Relaxed structures from a DFT study of these cases:
- a 2-atom Co cluster on Ir(111)
- a single Co adatom on Ir(111)
- a 3-atom Co cluster on Ir(111)
- a 4-atom Co cluster on Ir(111)
- a 5-atom Co cluster on Ir(111)
- a 6-atom Co cluster on Ir(111)

They can include metastable forms and reference structures, such as a clean host or a free molecule. Learned potentials proposed many of the starting structures, and made any amorphous part.

A slab (Co6Ir64, net moment 14.2 μB), relaxed in r2SCAN+rVV10 with the first 32 atoms held:
70
Lattice="10.8442 0 0 5.4221 9.3913 0 0 0 25.1" pbc="T T F"
Ir 1.356 0.783 2
Ir 4.067 0.783 2
Ir 6.778 0.783 2
Ir 9.489 0.783 2
Ir 2.711 3.13 2
Ir 5.422 3.13 2
Ir 8.133 3.13 2
Ir 10.844 3.13 2
Ir 4.067 5.478 2
Ir 6.778 5.478 2
Ir 9.489 5.478 2
Ir 12.2 5.478 2
Ir 5.422 7.826 2
Ir 8.133 7.826 2
Ir 10.844 7.826 2
Ir 13.555 7.826 2
Ir 2.711 1.565 4.214
Ir 5.422 1.565 4.214
Ir 8.133 1.565 4.214
Ir 10.844 1.565 4.214
Ir 4.067 3.913 4.214
Ir 6.778 3.913 4.214
Ir 9.489 3.913 4.214
Ir 12.2 3.913 4.214
Ir 5.422 6.261 4.214
Ir 8.133 6.261 4.214
Ir 10.844 6.261 4.214
Ir 13.555 6.261 4.214
Ir 6.778 8.609 4.214
Ir 9.489 8.609 4.214
Ir 12.2 8.609 4.214
Ir 14.911 8.609 4.214
Ir 2.717 0.004 6.4
Ir 5.425 0 6.412
Ir 8.13 0.002 6.393
Ir 4.064 2.346 6.405
Ir 6.772 2.34 6.399
Ir 9.493 2.341 6.397
Ir 1.362 2.351 6.4
Ir 2.712 4.698 6.411
Ir 5.412 4.695 6.399
Ir 8.133 4.696 6.399
Ir 10.854 4.697 6.395
Ir 4.067 7.04 6.393
Ir 12.198 7.043 6.404
Ir 6.774 7.051 6.397
Ir 9.495 7.051 6.395
Ir 16.262 9.389 6.41
Ir 13.579 7.84 8.51
Ir 1.363 0.787 8.575
Ir 4.049 0.792 8.628
Ir 6.775 0.843 8.62
Ir 9.519 0.813 8.625
Ir 2.711 3.111 8.628
Ir 5.432 3.136 8.57
Ir 8.138 3.147 8.568
Ir 10.834 3.119 8.569
Ir 4.117 5.446 8.62
Ir 12.153 5.434 8.61
Ir 6.795 5.474 8.568
Ir 9.468 5.466 8.563
Ir 5.464 7.837 8.625
Ir 8.119 7.823 8.569
Ir 10.782 7.808 8.611
Co 12.265 7.08 10.51
Co 13.54 5.046 10.618
Co 14.808 7.071 10.553
Co 11.14 9.203 10.619
Co 13.527 9.288 10.554
Co 13.416 7.744 12.282

A slab (Co6Ir64, net moment 12.2 μB), relaxed in RPBE with the first 32 atoms held:
70
Lattice="10.9924 0 0 5.4962 9.5197 0 0 0 25.4431" pbc="T T F"
Ir 1.375 0.794 2.027
Ir 4.122 0.794 2.027
Ir 6.871 0.794 2.027
Ir 9.619 0.794 2.027
Ir 2.748 3.173 2.027
Ir 5.496 3.173 2.027
Ir 8.244 3.173 2.027
Ir 10.992 3.173 2.027
Ir 4.122 5.553 2.027
Ir 6.871 5.553 2.027
Ir 9.619 5.553 2.027
Ir 12.367 5.553 2.027
Ir 5.496 7.933 2.027
Ir 8.244 7.933 2.027
Ir 10.992 7.933 2.027
Ir 13.74 7.933 2.027
Ir 2.748 1.586 4.272
Ir 5.496 1.586 4.272
Ir 8.244 1.586 4.272
Ir 10.992 1.586 4.272
Ir 4.122 3.966 4.272
Ir 6.871 3.966 4.272
Ir 9.619 3.966 4.272
Ir 12.367 3.966 4.272
Ir 5.496 6.347 4.272
Ir 8.244 6.347 4.272
Ir 10.992 6.347 4.272
Ir 13.74 6.347 4.272
Ir 6.871 8.727 4.272
Ir 9.619 8.727 4.272
Ir 12.367 8.727 4.272
Ir 15.115 8.727 4.272
Ir 5.494 0.001 6.476
Ir 8.247 0.002 6.476
Ir 1.374 2.38 6.478
Ir 4.124 2.385 6.487
Ir 6.87 2.392 6.493
Ir 9.617 2.385 6.487
Ir 2.753 4.758 6.487
Ir 5.499 4.762 6.478
Ir 8.242 4.762 6.478
Ir 10.988 4.758 6.487
Ir 4.132 7.134 6.493
Ir 6.87 7.136 6.478
Ir 9.608 7.134 6.493
Ir 12.366 7.137 6.476
Ir 5.5 9.516 6.487
Ir 8.241 9.516 6.487
Ir 6.87 5.553 8.649
Ir 1.374 0.797 8.731
Ir 4.127 0.791 8.686
Ir 6.87 0.778 8.676
Ir 9.614 0.791 8.686
Ir 2.745 3.171 8.731
Ir 10.996 3.171 8.731
Ir 12.367 5.558 8.686
Ir 11.005 7.941 8.676
Ir 13.728 7.941 8.676
Ir 5.501 3.11 8.758
Ir 8.24 3.11 8.758
Ir 4.07 5.589 8.758
Ir 9.671 5.589 8.758
Ir 5.439 7.961 8.758
Ir 8.302 7.961 8.758
Co 4.405 4.13 10.703
Co 9.335 4.13 10.703
Co 6.87 4.15 10.717
Co 5.655 6.255 10.717
Co 8.085 6.255 10.717
Co 6.87 8.399 10.703

A slab (Co6Ir64, net moment 12.3 μB), relaxed in RPBE with the first 32 atoms held:
70
Lattice="10.9924 0 0 5.4962 9.5197 0 0 0 25.4431" pbc="T T F"
Ir 1.375 0.794 2.027
Ir 4.122 0.794 2.027
Ir 6.871 0.794 2.027
Ir 9.619 0.794 2.027
Ir 2.748 3.173 2.027
Ir 5.496 3.173 2.027
Ir 8.244 3.173 2.027
Ir 10.992 3.173 2.027
Ir 4.122 5.553 2.027
Ir 6.871 5.553 2.027
Ir 9.619 5.553 2.027
Ir 12.367 5.553 2.027
Ir 5.496 7.933 2.027
Ir 8.244 7.933 2.027
Ir 10.992 7.933 2.027
Ir 13.74 7.933 2.027
Ir 2.748 1.586 4.272
Ir 5.496 1.586 4.272
Ir 8.244 1.586 4.272
Ir 10.992 1.586 4.272
Ir 4.122 3.966 4.272
Ir 6.871 3.966 4.272
Ir 9.619 3.966 4.272
Ir 12.367 3.966 4.272
Ir 5.496 6.347 4.272
Ir 8.244 6.347 4.272
Ir 10.992 6.347 4.272
Ir 13.74 6.347 4.272
Ir 6.871 8.727 4.272
Ir 9.619 8.727 4.272
Ir 12.367 8.727 4.272
Ir 15.115 8.727 4.272
Ir 2.749 0.004 6.486
Ir 8.243 0 6.475
Ir 10.995 0.011 6.494
Ir 1.375 2.381 6.48
Ir 4.12 2.376 6.484
Ir 6.869 2.378 6.475
Ir 9.621 2.381 6.481
Ir 5.498 4.76 6.476
Ir 8.255 4.756 6.494
Ir 10.994 4.761 6.48
Ir 13.732 4.755 6.489
Ir 4.123 7.142 6.476
Ir 6.873 7.141 6.482
Ir 9.622 7.138 6.486
Ir 12.362 7.139 6.484
Ir 10.988 9.517 6.487
Ir 4.117 0.797 8.742
Ir 6.873 0.795 8.68
Ir 9.609 0.778 8.736
Ir 2.807 3.207 8.743
Ir 5.519 3.174 8.681
Ir 8.227 3.173 8.736
Ir 10.971 3.161 8.656
Ir 4.138 5.562 8.674
Ir 6.857 5.557 8.683
Ir 12.425 5.587 8.743
Ir 5.493 7.92 8.683
Ir 8.24 7.93 8.688
Ir 10.993 7.927 8.742
Ir 13.753 7.953 8.681
Ir 1.367 0.734 8.752
Ir 9.563 5.577 8.752
Co 11.069 1.72 10.737
Co 2.482 1.755 10.723
Co 12.298 3.928 10.696
Co 9.773 3.966 10.738
Co 11.006 6.033 10.723
Co 11.098 3.232 12.464
